Relaxed crystal structures

TaS2 (P63mc), relaxed in r2SCAN+rVV10:
{"group": "P6_3mc", "cell": {"a": 3.363, "c": 12.062}, "sites": [["Ta", "2b", "1/3", "2/3", 0.25], ["S", "2a", 0, 0, 0.1238], ["S", "2b", "1/3", "2/3", 0.8761]]}

TaS2 (P63mc), relaxed in optB86b-vdW:
{"group": "P6_3mc", "cell": {"a": 3.348, "c": 12.034}, "sites": [["Ta", "2b", "1/3", "2/3", 0.25], ["S", "2a", 0, 0, 0.1217], ["S", "2b", "1/3", "2/3", 0.8782]]}

TaVS4 (Pmc21), relaxed in r2SCAN+rVV10:
{"group": "Pmc2_1", "cell": {"a": 6.758, "b": 5.832, "c": 11.8}, "sites": [["Ta", "2a", 0, 0.3342, 0.25], ["Ta", "2b", 0.5, 0.3301, 0.2495], ["V", "4c", 0.2658, 0.1688, 0.7501], ["S", "2a", 0, 0.0072, 0.8668], ["S", "2a", 0, 0.3291, 0.6322], ["S", "2b", 0.5, 0.0047, 0.8744], ["S", "2b", 0.5, 0.331, 0.6261], ["S", "4c", 0.2509, 0.1625, 0.1257], ["S", "4c", 0.2514, 0.4987, 0.8746]]}

TaSe2 (P-62c), relaxed in r2SCAN+rVV10:
{"group": "P-62c", "cell": {"a": 9.134, "c": 13.45}, "sites": [["Ta", "2b", 0, 0, 0.25], ["Ta", "6h", 0.4284, 0.1422, 0.25], ["Ta", "6h", 0.2873, 0.4295, 0.25], ["Se", "4f", "1/3", "2/3", 0.1256], ["Se", "12i", 0.7609, 0.8104, 0.1267], ["Se", "12i", 0.6197, 0.0962, 0.1259]]}
